Relaxed surfaces of Zr5N6 (C2/m)

Miller indices refer to the conventional cell with roughly a = 5.6 Å, b = 9.6 Å, c = 5.5 Å, beta = 109.4°. A slab's termination, or an adsorbate's site, needn't be the most stable one. Unless it was free, the lattice is the bulk crystal's, which may come from another functional.

A (131) slab (30 N and 25 Zr atoms), relaxed in PBEsol:
55
Lattice="7.1431 0 0 2.8255 8.5807 0 0 0 24.2437" pbc="T T F"
N 5.005 0.72 7.394
N 0.712 2.154 7.607
Zr 1.528 4.359 7.625
N 6.595 4.942 7.643
Zr 5.696 2.917 7.696
N 3.553 3.441 7.682
N 9.089 6.524 7.672
Zr 7.03 7.117 7.696
N 4.98 8.018 7.683
Zr 9.895 8.553 7.725
Zr 2.904 1.414 7.754
N 1.444 4.297 9.683
N 2.78 1.457 9.844
N 5.706 2.924 9.766
N 7.079 7.102 9.791
N 2.878 8.559 9.805
Zr 7.81 2.155 9.911
Zr 3.582 3.619 9.913
Zr 6.393 5.019 9.913
Zr 2.121 6.441 9.923
Zr 4.984 7.794 9.856
N 4.262 5.723 9.964
N 4.967 7.891 12.042
Zr 0 0 12.122
Zr 2.851 1.432 12.099
N 0.722 2.099 12.115
Zr 5.765 2.852 12.052
N 3.626 3.535 12.121
N 6.343 5.045 12.123
N 9.247 6.482 12.129
Zr 7.117 7.149 12.145
N 5.002 0.69 12.201
Zr 4.204 5.728 12.191
Zr 0.704 2.139 14.321
N 5.707 2.857 14.28
Zr 3.576 3.562 14.331
Zr 6.387 4.961 14.331
Zr 2.159 6.426 14.333
N 7.09 0.021 14.439
Zr 4.984 0.787 14.388
N 7.189 7.124 14.399
N 2.889 1.479 14.453
N 4.263 5.657 14.478
N 8.525 4.284 14.561
Zr 0.073 0.027 16.519
Zr 2.938 1.464 16.548
Zr 4.272 5.664 16.548
Zr 7.064 7.166 16.49
N 4.989 0.563 16.561
N 0.88 2.057 16.571
N 3.373 3.639 16.601
Zr 8.44 4.222 16.619
N 6.415 5.14 16.562
N 9.256 6.426 16.636
N 4.963 7.861 16.85

A (10-1) slab (30 N and 25 Zr atoms), relaxed in PBEsol:
55
Lattice="6.402 0 0 0 9.5873 0 0 0 24.1991" pbc="T T F"
N 3.251 0 7.36
N 6.37 0 7.614
N 0.131 3.071 7.625
Zr 1.586 4.794 7.581
N 0.131 6.516 7.625
Zr 1.641 1.555 7.746
Zr 4.785 1.651 7.689
N 3.108 3.069 7.664
N 3.108 6.518 7.664
Zr 4.785 7.936 7.689
Zr 1.641 8.033 7.746
N 1.615 4.794 9.623
N 1.534 1.64 9.834
N 4.847 1.66 9.776
N 1.534 7.948 9.834
N 4.847 7.927 9.776
Zr 6.37 0 9.859
Zr 3.213 3.221 9.875
Zr 6.386 3.273 9.876
N 4.774 4.794 9.903
Zr 6.386 6.314 9.876
Zr 3.213 6.366 9.875
N 0.014 0 12.047
Zr 4.79 1.533 12.1
Zr 1.589 1.595 12.1
N 3.238 3.133 12.107
N 6.342 3.133 12.092
Zr 4.79 4.794 12.1
N 3.238 6.454 12.107
N 6.342 6.454 12.092
Zr 1.589 7.992 12.1
Zr 4.79 8.055 12.1
N 3.165 0 12.152
Zr 3.21 0 14.34
Zr 6.367 3.221 14.324
Zr 3.194 3.273 14.323
N 4.806 4.794 14.296
Zr 3.194 6.314 14.323
Zr 6.367 6.366 14.324
N 1.644 1.64 14.365
N 4.733 1.66 14.424
N 1.644 7.948 14.365
N 4.733 7.927 14.424
N 1.563 4.794 14.576
Zr 1.537 1.555 16.453
Zr 4.795 1.651 16.51
N 0.07 3.069 16.535
N 0.07 6.518 16.535
Zr 4.795 7.936 16.51
Zr 1.537 8.033 16.453
N 3.211 0 16.585
N 3.047 3.071 16.574
Zr 1.592 4.794 16.619
N 3.047 6.516 16.574
N 6.329 0 16.84
